Relaxed surfaces of VAlMg2Rh4 (Fd-3m)

Miller indices refer to the conventional cell with roughly a = 12.1 Å. A slab's termination, or an adsorbate's site, needn't be the most stable one. Unless it was free, the lattice is the bulk crystal's, which may come from another functional.

A (110) slab (12 Al, 24 Mg, 48 Rh and 12 V atoms), relaxed in r2SCAN with the first 32 atoms held:
96
Lattice="8.5565 0 0 0 12.1007 0 0 0 25.2879" pbc="T T F"
Al 0 0 11.558
Al 4.278 0 11.558
Rh 6.417 1.513 11.558
Rh 2.139 1.558 11.558
Mg 4.307 3.005 11.558
Mg 8.528 3.005 11.558
Rh 2.139 4.538 11.558
Rh 6.417 4.583 11.558
V 0 6.05 11.558
V 4.278 6.05 11.558
Rh 2.139 7.517 11.558
Rh 6.417 7.563 11.558
Mg 0.028 9.096 11.558
Mg 4.25 9.096 11.558
Rh 6.417 10.543 11.558
Rh 2.139 10.588 11.558
Mg 6.417 0.02 13.669
Rh 0.032 1.513 13.73
Rh 4.246 1.513 13.73
V 2.139 3.025 13.697
Al 6.417 3.025 13.697
Rh 0.032 4.538 13.665
Rh 4.246 4.538 13.665
Mg 6.417 6.03 13.726
Mg 2.139 6.07 13.726
Rh 4.311 7.563 13.665
Rh 8.524 7.563 13.665
Al 2.139 9.076 13.697
V 6.417 9.076 13.697
Rh 4.311 10.588 13.73
Rh 8.524 10.588 13.73
Mg 2.139 12.081 13.669
Mg 4.302 3.003 6.843
Mg 8.533 3.003 6.843
Mg 0.023 9.098 6.843
Mg 4.255 9.098 6.843
Rh 6.417 1.434 7.409
Rh 2.139 1.452 7.363
Rh 2.139 4.524 7.386
Rh 6.417 4.569 7.388
Al 0 6.05 7.36
Al 4.278 6.05 7.36
Rh 2.139 7.532 7.388
Rh 6.417 7.577 7.386
Rh 6.417 10.649 7.363
Rh 2.139 10.667 7.409
V 0 0 7.505
V 4.278 0 7.505
V 2.139 3.024 9.217
V 6.417 9.077 9.217
Rh 0.002 1.561 9.368
Rh 4.276 1.561 9.368
Al 6.417 3.044 9.388
Rh 0.019 4.5 9.436
Rh 4.259 4.5 9.436
Mg 6.417 6.046 9.435
Mg 2.139 6.054 9.435
Rh 4.298 7.601 9.436
Rh 8.537 7.601 9.436
Al 2.139 9.056 9.388
Rh 4.281 10.54 9.368
Rh 8.554 10.54 9.368
Mg 2.139 0.014 9.507
Mg 6.417 12.087 9.507
Mg 4.326 3.042 15.781
Mg 8.509 3.042 15.781
Rh 2.139 4.556 15.843
Rh 6.417 4.573 15.85
Rh 2.139 7.528 15.85
Rh 6.417 7.544 15.843
Mg 0.048 9.059 15.781
Mg 4.23 9.059 15.781
Rh 6.417 1.42 15.866
Rh 2.139 1.479 15.856
Al 0 6.05 15.874
Al 4.278 6.05 15.874
Rh 6.417 10.622 15.856
Rh 2.139 10.681 15.866
V 0 0 16.032
V 4.278 0 16.032
V 2.139 3.059 17.747
V 6.417 9.042 17.747
Rh 0.032 1.553 17.871
Rh 4.246 1.553 17.871
Al 6.417 3.042 17.907
Rh 0.073 4.464 17.876
Rh 4.205 4.464 17.876
Rh 4.352 7.636 17.876
Rh 8.483 7.636 17.876
Al 2.139 9.059 17.907
Rh 4.31 10.547 17.871
Rh 8.525 10.547 17.871
Mg 6.417 0.014 18.429
Mg 6.417 6.006 18.375
Mg 2.139 6.095 18.375
Mg 2.139 12.086 18.429

A (331) slab (16 Al, 32 Mg, 64 Rh and 16 V atoms), relaxed in r2SCAN with the first 48 atoms held:
128
Lattice="8.5565 0 0 4.2783 18.6485 0 0 0 25.381" pbc="T T F"
Al 4.278 0.981 10.782
Al 8.557 0.981 10.782
V 6.417 10.306 10.782
Al 10.696 10.306 10.782
Rh 4.311 8.826 11.098
Rh 8.524 8.826 11.098
Rh 10.696 18.113 11.14
Rh 6.417 18.158 11.129
Mg 6.417 7.348 11.508
Mg 2.139 7.387 11.499
Mg 4.307 16.705 11.472
Mg 8.528 16.705 11.472
Rh 4.246 5.882 11.792
Rh 8.589 5.882 11.792
Rh 6.417 15.169 11.834
Rh 10.696 15.213 11.823
V 2.139 4.417 12.17
Al 6.417 4.417 12.17
V 4.278 13.741 12.17
V 8.557 13.741 12.17
Rh 4.246 2.952 12.549
Rh 8.589 2.952 12.549
Rh 6.417 12.269 12.517
Rh 10.696 12.313 12.507
Mg 2.139 1.446 12.841
Mg 6.417 1.485 12.832
Mg 4.25 10.777 12.869
Mg 8.585 10.777 12.869
Rh 4.311 0.007 13.243
Rh 8.524 0.007 13.243
Rh 2.139 9.324 13.211
Rh 6.417 9.369 13.201
Al 4.278 7.852 13.558
Al 8.557 7.852 13.558
Al 6.417 17.176 13.558
V 10.696 17.176 13.558
Rh 2.139 6.335 13.916
Rh 6.417 6.38 13.905
Rh 4.246 15.697 13.874
Rh 8.589 15.697 13.874
Mg 4.307 4.927 14.248
Mg 8.528 4.927 14.248
Mg 10.696 14.219 14.285
Mg 6.417 14.258 14.275
Rh 2.139 3.435 14.599
Rh 6.417 3.391 14.61
Rh 4.311 12.752 14.568
Rh 8.524 12.752 14.568
Mg 2.139 6.494 7.221
Mg 6.417 6.495 7.23
Mg 4.297 15.795 7.259
Mg 8.538 15.795 7.259
Rh 6.417 14.179 7.83
Rh 4.245 4.912 7.863
Rh 8.589 4.912 7.863
Rh 10.696 14.291 7.858
Al 6.417 3.425 8.113
Al 4.272 12.746 8.115
Al 8.563 12.746 8.115
Mg 2.139 0.324 8.251
Mg 6.417 0.405 8.263
V 2.139 3.406 8.26
Mg 4.261 9.665 8.289
Mg 8.574 9.665 8.289
Rh 4.201 2.015 8.447
Rh 8.633 2.015 8.447
Rh 6.417 11.229 8.538
Rh 10.696 11.309 8.486
Rh 2.139 8.286 9.149
Rh 4.229 17.641 9.113
Rh 8.606 17.641 9.113
Rh 6.417 8.3 9.15
V 4.291 6.887 9.319
V 8.544 6.887 9.319
V 10.696 16.251 9.298
Al 6.417 16.2 9.395
Rh 6.417 5.425 9.741
Rh 2.139 5.393 9.767
Rh 4.282 14.73 9.781
Rh 8.552 14.73 9.781
Mg 6.417 13.233 10.133
Mg 10.696 13.244 10.128
Mg 4.32 3.896 10.17
Mg 8.515 3.896 10.17
Rh 2.139 2.409 10.439
Rh 6.417 2.392 10.431
Rh 4.287 11.735 10.475
Rh 8.548 11.735 10.475
Al 10.696 11.351 14.976
V 4.272 2.036 15.11
V 8.563 2.036 15.11
V 6.417 11.366 15.124
Rh 2.139 0.615 15.287
Rh 6.417 0.551 15.29
Rh 4.274 9.894 15.331
Rh 8.561 9.894 15.331
Mg 2.139 8.328 15.549
Mg 6.417 8.352 15.535
Mg 4.338 17.645 15.58
Mg 8.496 17.645 15.58
Rh 6.417 16.146 16.04
Rh 10.696 16.169 15.968
Rh 4.292 6.825 16.064
Rh 8.543 6.825 16.064
V 2.139 5.478 16.312
Al 6.417 5.417 16.375
Al 4.272 14.741 16.368
Al 8.563 14.741 16.368
Rh 4.224 4.007 16.598
Rh 8.61 4.007 16.598
Rh 6.417 13.232 16.605
Rh 10.696 13.282 16.613
Rh 4.272 0.986 17.245
Rh 8.562 0.986 17.245
Rh 10.696 10.234 17.264
Rh 6.417 10.291 17.273
Mg 2.139 2.598 17.448
Mg 6.417 2.598 17.414
V 4.242 8.785 17.444
V 8.593 8.785 17.444
V 10.696 18.119 17.447
Mg 4.256 11.886 17.461
Mg 8.578 11.886 17.461
Al 6.417 18.098 17.613
Rh 2.139 7.379 17.923
Rh 6.417 7.602 17.916
Rh 4.038 16.886 17.948
Rh 8.797 16.886 17.948

A (331) slab (16 Al, 32 Mg, 64 Rh and 16 V atoms), relaxed in r2SCAN with the first 48 atoms held:
128
Lattice="8.5565 0 0 4.2783 18.6485 0 0 0 25.7012" pbc="T T F"
Al 4.278 0.981 10.782
Al 8.557 0.981 10.782
V 6.417 10.306 10.782
Al 10.696 10.306 10.782
Rh 4.311 8.826 11.098
Rh 8.524 8.826 11.098
Rh 10.696 18.113 11.14
Rh 6.417 18.158 11.129
Mg 6.417 7.348 11.508
Mg 2.139 7.387 11.499
Mg 4.307 16.705 11.472
Mg 8.528 16.705 11.472
Rh 4.246 5.882 11.792
Rh 8.589 5.882 11.792
Rh 6.417 15.169 11.834
Rh 10.696 15.213 11.823
V 2.139 4.417 12.17
Al 6.417 4.417 12.17
V 4.278 13.741 12.17
V 8.557 13.741 12.17
Rh 4.246 2.952 12.549
Rh 8.589 2.952 12.549
Rh 6.417 12.269 12.517
Rh 10.696 12.313 12.507
Mg 2.139 1.446 12.841
Mg 6.417 1.485 12.832
Mg 4.25 10.777 12.869
Mg 8.585 10.777 12.869
Rh 4.311 0.007 13.243
Rh 8.524 0.007 13.243
Rh 2.139 9.324 13.211
Rh 6.417 9.369 13.201
Al 4.278 7.852 13.558
Al 8.557 7.852 13.558
Al 6.417 17.176 13.558
V 10.696 17.176 13.558
Rh 2.139 6.335 13.916
Rh 6.417 6.38 13.905
Rh 4.246 15.697 13.874
Rh 8.589 15.697 13.874
Mg 4.307 4.927 14.248
Mg 8.528 4.927 14.248
Mg 10.696 14.219 14.285
Mg 6.417 14.258 14.275
Rh 2.139 3.435 14.599
Rh 6.417 3.391 14.61
Rh 4.311 12.752 14.568
Rh 8.524 12.752 14.568
Mg 2.139 6.512 7.217
Mg 6.417 6.502 7.222
Rh 6.417 14.128 7.843
Rh 4.247 4.919 7.853
Rh 8.587 4.919 7.853
Rh 10.696 14.466 7.899
Al 6.417 3.439 8.094
Al 4.282 12.798 8.146
Al 8.553 12.798 8.146
V 2.139 3.465 8.258
Mg 4.257 9.684 8.302
Mg 8.578 9.684 8.302
Mg 2.139 0.35 8.377
Mg 6.417 0.435 8.353
Rh 4.201 2.041 8.447
Rh 8.634 2.041 8.447
Rh 10.696 11.349 8.478
Rh 6.417 11.235 8.561
Rh 2.139 8.302 9.147
Rh 6.417 8.305 9.149
Rh 4.191 17.581 9.117
Rh 8.644 17.581 9.117
V 4.295 6.895 9.323
V 8.54 6.895 9.323
Al 6.417 16.163 9.378
V 10.696 16.164 9.416
Rh 6.417 5.432 9.733
Rh 2.139 5.413 9.762
Rh 4.274 14.75 9.773
Rh 8.561 14.75 9.773
Mg 6.417 13.245 10.14
Mg 10.696 13.248 10.116
Mg 4.32 3.905 10.169
Mg 8.515 3.905 10.169
Rh 2.139 2.418 10.436
Rh 6.417 2.4 10.425
Rh 4.282 11.733 10.482
Rh 8.552 11.733 10.482
Al 10.696 11.35 14.977
V 4.265 2.015 15.082
V 8.57 2.015 15.082
V 6.417 11.359 15.129
Rh 6.417 0.546 15.282
Rh 2.139 0.608 15.284
Rh 4.281 9.898 15.329
Rh 8.554 9.898 15.329
Mg 2.139 8.331 15.538
Mg 6.417 8.372 15.537
Mg 4.338 17.647 15.583
Mg 8.497 17.647 15.583
Rh 4.301 6.874 16.011
Rh 8.533 6.874 16.011
Rh 6.417 16.149 16.04
Rh 10.696 16.179 15.965
Al 6.417 5.391 16.338
V 2.139 5.425 16.442
Al 4.272 14.744 16.369
Al 8.563 14.744 16.369
Rh 4.231 4.011 16.609
Rh 8.603 4.011 16.609
Rh 6.417 13.224 16.607
Rh 10.696 13.293 16.613
Rh 4.274 1.015 17.238
Rh 8.561 1.015 17.238
Rh 10.696 10.223 17.26
Rh 6.417 10.269 17.312
Mg 6.417 2.626 17.449
V 10.696 18.145 17.448
Mg 2.139 2.62 17.487
V 4.274 8.812 17.486
V 8.561 8.812 17.486
Mg 4.251 11.882 17.472
Mg 8.584 11.882 17.472
Al 6.417 18.115 17.61
Rh 2.139 7.384 17.893
Rh 6.417 7.453 17.891
Rh 4.03 16.908 17.95
Rh 8.804 16.908 17.95
Mg 4.271 5.864 18.558
Mg 8.563 5.864 18.558

A (211) slab (20 Al, 40 Mg, 80 Rh and 20 V atoms), relaxed in r2SCAN:
160
Lattice="8.5565 0 0 0 20.9591 0 0 0 26.9475" pbc="T T F"
Mg 0.009 8.727 7.104
Mg 0.023 19.18 7.114
Rh 8.436 0.842 7.544
Al 8.551 3.471 7.526
Rh 0.092 11.357 7.545
Rh 0.017 6.096 7.613
Rh 0.009 16.464 7.574
V 8.54 14.079 7.671
Mg 2.449 5.258 8.124
Mg 6.116 5.272 8.17
Mg 2.454 15.774 8.159
Mg 6.12 15.805 8.153
Al 2.11 0.004 8.6
Rh 2.024 2.661 8.635
Rh 2.168 7.911 8.607
Al 6.444 10.495 8.593
Rh 2.038 13.144 8.593
Rh 6.594 13.195 8.585
Rh 2.109 18.412 8.622
Rh 6.478 18.503 8.587
Rh 6.481 2.65 8.667
Rh 6.357 7.894 8.669
V 2.005 10.455 8.718
V 6.562 20.931 8.723
Mg 4.245 1.753 9.512
Mg 4.308 12.22 9.47
V 8.553 6.993 9.669
Rh 4.246 9.597 9.695
Al 4.286 17.519 9.712
Rh 4.309 20.114 9.721
Rh 4.264 4.415 9.818
Rh 8.515 4.436 9.848
V 4.249 7.012 9.762
Rh -0.001 9.572 9.761
Rh 4.279 14.84 9.781
Rh 0.025 14.919 9.827
Al 0.014 17.514 9.8
Rh 0.007 20.091 9.816
Mg 0.027 1.77 9.88
Mg 8.543 12.234 9.914
V 6.387 3.556 10.884
Rh 2.118 6.099 10.933
V 2.199 14.01 10.864
Rh 6.418 16.581 10.946
Rh 6.38 0.872 11.023
Al 2.131 3.501 11.003
Rh 6.41 6.107 10.974
Mg 2.13 8.71 11.049
Mg 6.388 8.767 11.037
Rh 2.196 11.358 10.979
Rh 6.377 11.359 11.003
Al 6.409 13.992 11.017
Rh 2.153 16.555 10.991
Mg 2.184 19.199 11.014
Mg 6.406 19.167 11.039
Rh 2.171 0.845 11.056
V 4.272 0.012 12.212
Rh 4.311 2.575 12.173
Mg 4.242 5.228 12.249
Rh 4.292 7.826 12.217
Rh 8.512 7.842 12.229
Al 4.282 10.473 12.228
Al 8.546 10.477 12.242
Rh 4.241 13.091 12.209
Mg 4.312 15.718 12.205
V 8.55 0.012 12.259
Rh 8.526 2.611 12.264
Mg 0.011 5.25 12.271
Rh 0.033 13.146 12.289
Mg 8.54 15.759 12.259
Rh 0.043 18.371 12.252
Rh 4.261 18.356 12.277
Rh 6.399 4.403 13.44
Mg 6.4 12.201 13.44
Rh 6.42 20.111 13.444
Mg 2.154 1.772 13.481
Mg 6.4 1.771 13.508
Rh 2.137 4.367 13.476
Al 2.121 6.986 13.474
V 6.407 6.986 13.474
Rh 2.137 9.606 13.471
Rh 6.399 9.57 13.507
Mg 2.154 12.201 13.467
Rh 2.148 14.847 13.465
Rh 6.42 14.821 13.504
V 2.173 17.466 13.474
Al 6.424 17.466 13.474
Rh 2.148 20.085 13.483
Rh 0.033 0.826 14.658
Rh 4.241 0.882 14.739
Al 4.282 3.499 14.719
Al 8.546 3.496 14.706
Rh 4.292 6.146 14.73
Rh 8.512 6.131 14.719
Mg 0.011 8.723 14.677
Mg 4.242 8.744 14.699
Rh 8.526 11.362 14.683
V 4.272 13.961 14.736
V 8.55 13.961 14.689
Rh 0.043 16.56 14.695
Rh 4.261 16.576 14.671
Mg 4.312 19.214 14.743
Mg 8.54 19.173 14.689
Rh 4.311 11.397 14.775
Rh 6.377 2.614 15.944
Mg 6.388 5.205 15.91
Mg 2.13 5.263 15.898
Al 2.131 10.472 15.945
Rh 2.171 13.127 15.892
Rh 6.38 13.101 15.924
Mg 2.184 15.732 15.933
Mg 6.406 15.765 15.909
Al 6.409 20.94 15.931
Rh 2.196 2.615 15.968
Rh 2.118 7.874 16.015
Rh 6.41 7.866 15.974
Rh 2.153 18.376 15.957
Rh 6.418 18.351 16.002
V 6.387 10.416 16.063
V 2.199 20.921 16.084
Mg 8.543 1.738 17.033
Rh 8.515 9.537 17.1
Rh 4.264 9.557 17.13
Mg 0.027 12.202 17.067
Rh 0.007 14.841 17.132
Al 0.014 17.417 17.148
Rh 0.025 20.013 17.12
Rh -0.001 4.4 17.187
V 4.249 6.961 17.186
Rh 4.309 14.818 17.226
Al 4.286 17.413 17.235
Rh 4.279 20.092 17.166
Rh 4.246 4.376 17.253
V 8.553 6.98 17.278
Mg 4.245 12.22 17.436
Mg 4.308 1.752 17.477
V 2.005 3.517 18.229
V 6.562 14.001 18.224
Rh 2.168 6.061 18.34
Rh 6.357 6.079 18.279
Rh 2.024 11.311 18.312
Rh 6.481 11.323 18.281
Al 2.11 13.969 18.348
Rh 2.109 16.519 18.326
Rh 2.038 0.829 18.354
Rh 6.594 0.778 18.362
Al 6.444 3.478 18.354
Rh 6.478 16.429 18.361
Mg 2.449 8.715 18.824
Mg 6.116 8.7 18.777
Mg 6.12 19.127 18.795
Mg 2.454 19.157 18.788
Rh 0.017 7.877 19.334
V 8.54 20.853 19.276
Rh 0.092 2.615 19.403
Al 8.551 10.502 19.422
Rh 8.436 13.131 19.403
Rh 0.009 18.467 19.373
Mg 0.009 5.246 19.844
Mg 0.023 15.752 19.834

A (531) slab (20 Al, 40 Mg, 80 Rh and 20 V atoms), relaxed in r2SCAN with the first 60 atoms held:
160
Lattice="14.8203 0 0 -2.4701 14.613 0 0 0 25.2598" pbc="T T F"
Rh 12.313 3.353 10.836
Rh 4.94 3.34 10.859
Rh 3.686 10.606 10.867
Rh 11.097 10.662 10.898
V 3.705 5.636 11.115
V 11.115 5.636 11.115
Al 2.47 12.943 11.115
V 9.88 12.943 11.115
Rh 11.134 0.611 11.332
Rh 3.724 0.667 11.363
Rh 2.47 7.933 11.371
Rh 9.917 7.92 11.394
Mg 2.437 2.917 11.637
Mg 8.629 10.21 11.603
Mg 1.219 10.26 11.63
Mg 9.88 2.906 11.657
Rh 8.664 5.203 11.844
Rh 1.254 5.26 11.874
Rh 0 12.525 11.882
Rh 7.447 12.513 11.905
Al 1.235 0.209 12.138
Al 8.645 0.209 12.138
V 0 7.515 12.138
Al 7.41 7.515 12.138
Rh 0 2.505 12.393
Rh 7.373 2.518 12.37
Rh -1.254 9.771 12.401
Rh 6.156 9.827 12.432
Mg 13.602 4.771 12.646
Mg 4.94 12.125 12.619
Mg 12.383 12.113 12.639
Mg 6.191 4.821 12.673
Rh 4.903 7.11 12.882
Rh 12.35 7.098 12.905
Rh 3.686 14.42 12.943
Rh 11.097 14.363 12.913
V 4.94 2.088 13.161
Al 12.35 2.088 13.161
V 3.705 9.394 13.161
V 11.115 9.394 13.161
Rh 3.724 4.368 13.378
Rh 11.134 4.425 13.408
Rh 2.507 11.678 13.439
Rh 9.88 11.69 13.416
Mg 1.219 13.967 13.648
Mg 2.47 6.664 13.702
Mg 9.847 6.675 13.682
Mg 8.629 14.017 13.675
Rh 9.88 1.67 13.928
Rh 1.254 8.961 13.889
Rh 8.664 9.018 13.92
Rh 2.507 1.657 13.951
Al 1.235 3.966 14.183
Al 8.645 3.966 14.183
Al 0 11.273 14.183
V 7.41 11.273 14.183
Rh -0.037 6.275 14.416
Rh 7.41 6.263 14.439
Rh 6.156 13.528 14.447
Rh -1.254 13.585 14.477
Mg 1.236 2.789 7.376
Rh 2.551 0.528 7.535
Mg -0.01 10.045 7.46
Rh -0.224 4.958 8.001
Rh -1.318 12.432 7.968
Mg 12.104 4.491 8.104
Mg 4.681 4.576 8.15
Rh 7.327 4.778 8.097
Al 13.502 7.286 8.199
Mg 10.98 11.871 8.158
Al 7.245 0.152 8.287
Al 6.123 7.278 8.255
Mg 3.682 11.911 8.278
V -2.394 14.565 8.286
Rh 13.571 2.224 8.438
Rh 12.395 9.579 8.411
Rh 6.019 2.299 8.474
Rh 4.821 9.509 8.479
Rh 2.492 14.201 8.872
Rh 9.994 14.236 8.942
Rh 11.183 6.844 8.983
Rh 3.759 6.891 8.996
V 3.686 1.848 9.065
Al 9.935 9.19 9.118
V 11.183 1.878 9.235
V 2.593 9.234 9.224
Mg 7.412 13.73 9.245
Mg 1.269 6.475 9.35
Rh 1.3 11.361 9.292
Rh 2.467 4.096 9.39
Rh 9.889 4.089 9.385
Mg 8.685 6.507 9.413
Rh 8.731 11.476 9.447
Mg 0.076 13.704 9.625
Rh 1.223 1.447 9.837
Rh 8.711 1.47 9.786
Rh 0.07 8.734 9.817
Rh 7.46 8.762 9.796
Al 6.233 11.026 10.038
V 7.43 3.727 10.069
Al -0.016 3.753 10.11
Al -1.221 11.032 10.089
Rh 4.987 13.284 10.295
Rh 6.17 5.951 10.378
Rh 13.588 6.033 10.417
Rh 12.326 13.307 10.359
Mg 12.38 8.37 10.626
Mg 6.2 0.99 10.665
Mg 13.618 1.048 10.698
Mg 5.032 8.341 10.675
Mg 0.015 1.248 14.593
Mg 7.429 1.25 14.619
Mg 6.166 8.497 14.618
Mg -1.263 8.583 14.641
Rh 6.168 3.572 14.919
Rh 4.921 10.882 14.908
Rh 12.294 10.918 14.906
Rh 13.535 3.584 15.036
Al 4.923 5.863 15.219
V 11.094 13.148 15.215
V 12.312 5.9 15.254
V 3.742 13.157 15.35
Rh 4.934 0.843 15.44
Rh 12.351 0.84 15.526
Rh 3.661 8.174 15.503
Rh 11.047 8.179 15.454
Mg 3.631 3.236 15.681
Rh 9.957 5.525 15.888
Mg 2.356 10.416 15.921
Rh 1.232 12.836 15.92
Rh 8.646 12.783 15.864
Mg 11.076 3.173 16.043
Rh 2.392 5.5 16.001
Mg 9.809 10.42 15.968
Al 9.836 0.443 16.193
Al 1.122 7.714 16.166
Al 8.591 7.73 16.177
V 2.486 0.404 16.262
Rh 7.266 10.015 16.337
Rh 1.132 2.733 16.442
Rh 8.46 2.705 16.404
Rh -0.115 9.999 16.37
Rh 13.428 7.281 16.781
Rh 0.109 0.013 16.892
Rh 7.318 0.102 16.902
Rh 6.073 7.409 16.924
V 5.002 9.644 16.94
V 13.81 2.056 16.963
V 6.1 2.349 17.014
Mg -0.033 5.038 17.01
Al 12.384 9.657 17.05
Mg 7.578 5.101 17.096
Mg 6.381 12.428 17.145
Rh 11.248 12.202 17.221
Rh 5.068 4.481 17.346
Rh 3.842 11.952 17.31
Mg -0.941 12.324 17.253
Rh 3.548 1.799 17.73
Mg 3.684 6.81 17.854
Mg 2.402 14.141 17.976

A (531) slab (20 Al, 40 Mg, 80 Rh and 20 V atoms), relaxed in r2SCAN with the first 60 atoms held:
160
Lattice="14.8203 0 0 -2.4701 14.613 0 0 0 24.7947" pbc="T T F"
Mg 1.219 2.744 10.607
Mg 8.629 2.694 10.58
Mg -0.033 10.015 10.614
Mg 7.41 10.004 10.634
Rh 6.194 12.301 10.821
Rh 0 5.01 10.859
Rh 7.447 4.998 10.883
Rh -1.216 12.358 10.852
V 0 0 11.115
Al 7.41 0 11.115
Al -1.235 7.307 11.115
Al 6.175 7.307 11.115
Rh 4.903 9.615 11.348
Rh 6.156 2.312 11.409
Rh 13.567 2.255 11.379
Rh 12.35 9.603 11.371
Mg 4.94 4.609 11.596
Mg 12.383 4.598 11.616
Mg 11.132 11.869 11.623
Mg 3.721 11.919 11.65
Rh 11.097 6.848 11.89
Rh 3.686 6.905 11.921
Rh 2.433 14.208 11.859
Rh 9.88 14.196 11.882
V 3.705 1.879 12.138
V 11.115 1.879 12.138
V 2.47 9.185 12.138
Al 9.88 9.185 12.138
Rh 2.507 4.163 12.417
Rh 9.88 4.175 12.393
Rh 1.254 11.466 12.355
Rh 8.664 11.523 12.386
Mg 1.219 6.452 12.625
Mg 8.629 6.502 12.653
Mg 0 13.761 12.68
Mg 7.377 13.772 12.659
Rh 1.254 1.446 12.866
Rh 8.664 1.502 12.897
Rh 0.037 8.755 12.928
Rh 7.41 8.768 12.905
Al 0 3.758 13.161
V 7.41 3.758 13.161
Al -1.235 11.064 13.161
Al 6.175 11.064 13.161
Rh 6.156 6.013 13.424
Rh 4.94 13.36 13.416
Rh 12.313 13.373 13.393
Rh 13.567 6.07 13.455
Mg 12.35 8.367 13.641
Mg 6.191 1.013 13.668
Mg 13.602 1.063 13.696
Mg 4.973 8.356 13.662
Rh 4.94 3.34 13.928
Rh 12.313 3.353 13.904
Rh 3.686 10.606 13.935
Rh 11.097 10.662 13.966
V 3.705 5.636 14.183
V 11.115 5.636 14.183
Al 2.47 12.943 14.183
V 9.88 12.943 14.183
Mg 2.583 11.76 7.321
Mg 3.738 4.432 7.447
Mg 11.222 4.398 7.364
Mg 9.929 11.625 7.428
Rh 12.325 2.045 7.524
Rh 3.915 9.487 7.575
Rh 9.774 6.643 7.948
Mg 7.213 6.15 8.048
Rh 2.36 6.783 7.95
Rh 1.093 13.924 7.986
Rh 8.623 13.868 7.968
Mg -1.448 13.448 8.114
Mg 6.028 13.484 8.125
Al 9.939 1.652 8.156
Mg -0.144 6.158 8.165
V 2.325 1.592 8.328
Rh 1.348 3.85 8.333
V 8.541 8.831 8.308
V 1.351 8.917 8.268
Rh 7.41 11.158 8.348
Rh 8.743 3.937 8.377
Rh 0.123 11.181 8.356
Rh 0.055 1.249 8.844
Rh 6.29 8.526 8.85
Rh -1.003 8.561 8.833
Rh 7.551 1.235 8.892
Al 6.268 3.542 9.127
Al 13.614 3.54 9.073
Al 12.443 10.846 9.123
V 4.955 10.879 9.054
Rh 4.975 5.753 9.315
Mg 5.05 0.855 9.371
Rh 12.34 5.781 9.352
Mg 11.258 8.162 9.375
Rh 3.734 13.063 9.375
Rh 11.132 13.054 9.384
Mg 12.385 0.752 9.604
Mg 3.791 8.036 9.614
Rh 3.727 3.072 9.802
Rh 2.49 10.428 9.846
Rh 9.901 10.382 9.775
Rh 11.146 3.121 9.884
V 9.876 5.406 9.945
V 1.213 12.718 9.94
V 8.586 12.705 9.916
Al 2.469 5.391 10.076
Rh 2.462 0.386 10.374
Rh 9.894 0.365 10.392
Rh 1.249 7.697 10.374
Rh 8.666 7.673 10.35
Rh 11.097 0.569 14.403
Rh 2.45 7.884 14.447
Rh 3.682 0.593 14.459
Rh 9.857 7.878 14.49
Mg 2.393 2.916 14.626
Mg 8.579 10.233 14.59
Mg 1.171 10.259 14.613
Mg 9.854 2.895 14.651
Rh 1.235 5.307 14.917
Rh 8.584 5.254 14.946
Rh 7.395 12.591 14.943
Rh -0.073 12.575 15.003
Al 8.56 0.253 15.179
V -0.092 7.511 15.228
Al 7.366 7.559 15.24
Al 1.189 0.241 15.262
Rh -0.038 2.498 15.501
Rh 7.303 2.531 15.497
Rh -1.322 9.775 15.519
Rh 6.137 9.859 15.561
Rh 11.062 14.407 15.842
Mg 13.544 4.738 15.886
Rh 12.278 7.144 15.933
Rh 4.879 7.205 15.868
Mg 4.84 12.138 15.898
V 4.842 2.06 16.049
V 3.614 9.357 16.047
Rh 3.618 14.518 15.968
Mg 6.212 4.891 16.074
V 10.996 9.373 16.052
Mg 12.354 12.144 16.073
Al 12.297 2.054 16.168
Rh 3.687 4.394 16.29
Rh 11.041 4.404 16.324
Rh 9.782 11.67 16.333
Rh 2.411 11.608 16.374
Rh 9.904 1.538 16.83
Rh 2.617 1.759 16.832
Rh 1.337 8.932 16.811
Rh 8.705 9.102 16.83
Al 8.809 3.729 17.023
Al 1.307 3.98 17.035
Mg 9.853 6.677 17.002
Al 0.134 11.083 17.015
V 7.412 11.481 16.978
Mg 1.249 13.94 16.996
Rh 0.065 6.468 17.2
Mg 2.711 6.663 17.188
Rh 6.401 13.566 17.335
Mg 8.962 14 17.26
